Relaxed point defects in Mg3CuAu4 (P4/mmm)

Each is one defect in a periodic cell, named by the atoms that it adds and removes. Nearby atoms may have rearranged, and its site needn't be the most stable one. Unless it was free, the lattice is the bulk crystal's, which may come from another functional.

One Mg vacancy (Au36Cu9Mg26), relaxed in r2SCAN:
71
Lattice="9.7268 0 0 0 9.7268 0 0 0 12.6932" pbc="T T T"
Mg 3.227 0 0
Mg 6.5 0 0
Mg 0 3.227 0
Mg 3.222 3.222 0
Mg 6.505 3.222 0
Mg 0 6.5 0
Mg 3.222 6.505 0
Mg 6.505 6.505 0
Au 1.545 1.545 1.6
Au 8.182 1.545 1.6
Au 1.545 8.182 1.6
Au 8.182 8.182 1.6
Au 4.863 1.61 1.662
Au 1.61 4.863 1.662
Au 4.863 4.863 1.66
Au 8.117 4.863 1.662
Au 4.863 8.117 1.662
Mg 3.222 0 3.316
Mg 6.505 0 3.316
Mg 0 3.222 3.316
Mg 3.22 3.22 3.289
Mg 6.507 3.22 3.289
Mg 0 6.505 3.316
Mg 3.22 6.507 3.289
Mg 6.507 6.507 3.289
Mg 0 0 3.363
Au 1.634 1.634 4.916
Au 4.863 1.631 4.891
Au 8.093 1.634 4.916
Au 1.631 4.863 4.891
Au 4.863 4.863 4.878
Au 8.096 4.863 4.891
Au 1.634 8.093 4.916
Au 4.863 8.096 4.891
Au 8.093 8.093 4.916
Cu 0 0 6.347
Cu 3.263 0 6.347
Cu 6.464 0 6.347
Cu 0 3.263 6.347
Cu 3.262 3.262 6.347
Cu 6.465 3.262 6.347
Cu 0 6.464 6.347
Cu 3.262 6.465 6.347
Cu 6.465 6.465 6.347
Au 1.634 1.634 7.777
Au 4.863 1.631 7.802
Au 8.093 1.634 7.777
Au 1.631 4.863 7.802
Au 4.863 4.863 7.815
Au 8.096 4.863 7.802
Au 1.634 8.093 7.777
Au 4.863 8.096 7.802
Au 8.093 8.093 7.777
Mg 0 0 9.33
Mg 3.222 0 9.377
Mg 6.505 0 9.377
Mg 0 3.222 9.377
Mg 3.22 3.22 9.404
Mg 6.507 3.22 9.404
Mg 0 6.505 9.377
Mg 3.22 6.507 9.404
Mg 6.507 6.507 9.404
Au 4.863 1.61 11.032
Au 1.61 4.863 11.032
Au 4.863 4.863 11.033
Au 8.117 4.863 11.032
Au 4.863 8.117 11.032
Au 1.545 1.545 11.093
Au 8.182 1.545 11.093
Au 1.545 8.182 11.093
Au 8.182 8.182 11.093

One Cu vacancy (Au36Cu8Mg27), relaxed in r2SCAN:
71
Lattice="9.7268 0 0 0 9.7268 0 0 0 12.6932" pbc="T T T"
Mg 0 0 0
Mg 3.271 0 0
Mg 6.456 0 0
Mg 0 3.271 0
Mg 3.272 3.272 0
Mg 6.455 3.272 0
Mg 0 6.456 0
Mg 3.272 6.455 0
Mg 6.455 6.455 0
Au 1.644 1.644 1.635
Au 8.082 1.644 1.635
Au 1.644 8.082 1.635
Au 8.082 8.082 1.635
Au 4.863 1.638 1.696
Au 1.638 4.863 1.696
Au 4.863 4.863 1.743
Au 8.088 4.863 1.696
Au 4.863 8.088 1.696
Mg 0 0 3.255
Mg 3.227 0 3.335
Mg 6.5 0 3.335
Mg 0 3.227 3.335
Mg 0 6.5 3.335
Mg 3.222 3.222 3.376
Mg 6.505 3.222 3.376
Mg 3.222 6.505 3.376
Mg 6.505 6.505 3.376
Au 1.556 1.556 4.926
Au 4.863 1.612 4.914
Au 8.171 1.556 4.926
Au 1.612 4.863 4.914
Au 4.863 4.863 4.924
Au 8.115 4.863 4.914
Au 4.863 8.115 4.914
Au 1.556 8.171 4.926
Au 8.171 8.171 4.926
Cu 3.23 0 6.347
Cu 6.497 0 6.347
Cu 0 3.23 6.347
Cu 3.209 3.209 6.347
Cu 6.518 3.209 6.347
Cu 0 6.497 6.347
Cu 3.209 6.518 6.347
Cu 6.518 6.518 6.347
Au 1.556 1.556 7.767
Au 4.863 1.612 7.779
Au 8.171 1.556 7.767
Au 1.612 4.863 7.779
Au 4.863 4.863 7.769
Au 8.115 4.863 7.779
Au 4.863 8.115 7.779
Au 1.556 8.171 7.767
Au 8.171 8.171 7.767
Mg 3.222 3.222 9.317
Mg 6.505 3.222 9.317
Mg 3.222 6.505 9.317
Mg 6.505 6.505 9.317
Mg 0 0 9.439
Mg 3.227 0 9.358
Mg 6.5 0 9.358
Mg 0 3.227 9.358
Mg 0 6.5 9.358
Au 4.863 4.863 10.95
Au 4.863 1.638 10.998
Au 1.638 4.863 10.998
Au 8.088 4.863 10.998
Au 4.863 8.088 10.998
Au 1.644 1.644 11.058
Au 8.082 1.644 11.058
Au 1.644 8.082 11.058
Au 8.082 8.082 11.058

One Au vacancy (Au35Cu9Mg27), relaxed in r2SCAN:
71
Lattice="9.7268 0 0 0 9.7268 0 0 0 12.6932" pbc="T T T"
Mg 0.027 0.027 0.04
Mg 3.215 0.027 0.04
Mg 0.027 3.215 0.04
Mg 3.215 3.215 0.04
Mg 6.485 3.249 0.003
Mg 3.249 6.485 0.003
Mg 9.72 6.485 0.003
Mg 6.485 9.72 0.003
Au 4.883 1.621 1.659
Au 8.087 1.621 1.659
Au 1.621 4.883 1.659
Au 4.869 4.869 1.684
Au 8.1 4.869 1.684
Au 1.621 8.087 1.659
Au 4.869 8.1 1.684
Au 8.1 8.1 1.684
Mg 0.039 0.039 3.279
Mg 3.203 0.039 3.279
Mg 6.485 0.008 3.339
Mg 0.039 3.203 3.279
Mg 3.203 3.203 3.279
Mg 6.485 3.235 3.339
Mg 0.008 6.485 3.339
Mg 3.235 6.485 3.339
Mg 6.485 6.485 3.362
Au 1.621 1.621 4.918
Au 4.836 1.621 4.9
Au 8.133 1.621 4.9
Au 1.621 4.836 4.9
Au 4.832 4.832 4.888
Au 8.138 4.832 4.888
Au 1.621 8.133 4.9
Au 4.832 8.138 4.888
Au 8.138 8.138 4.888
Cu 6.485 0.001 6.325
Cu 6.485 3.241 6.325
Cu 0.001 6.485 6.325
Cu 3.241 6.485 6.325
Cu 6.485 6.485 6.288
Cu 0.008 0.008 6.373
Cu 3.235 0.008 6.373
Cu 0.008 3.235 6.373
Cu 3.235 3.235 6.373
Au 1.621 1.621 7.84
Au 4.881 1.621 7.785
Au 8.088 1.621 7.785
Au 1.621 4.881 7.785
Au 4.881 4.881 7.771
Au 8.088 4.881 7.771
Au 1.621 8.088 7.785
Au 4.881 8.088 7.771
Au 8.088 8.088 7.771
Mg 6.485 3.249 9.366
Mg 3.252 3.252 9.356
Mg 9.717 3.252 9.356
Mg 3.249 6.485 9.366
Mg 6.485 6.485 9.391
Mg 9.72 6.485 9.366
Mg 3.252 9.717 9.356
Mg 6.485 9.72 9.366
Mg 9.717 9.717 9.356
Au 1.621 1.621 11.025
Au 4.855 1.621 11.038
Au 8.114 1.621 11.038
Au 4.844 4.844 11.041
Au 8.125 4.844 11.041
Au 1.621 4.855 11.038
Au 1.621 8.114 11.038
Au 4.844 8.125 11.041
Au 8.125 8.125 11.041
Mg 6.485 6.485 12.692
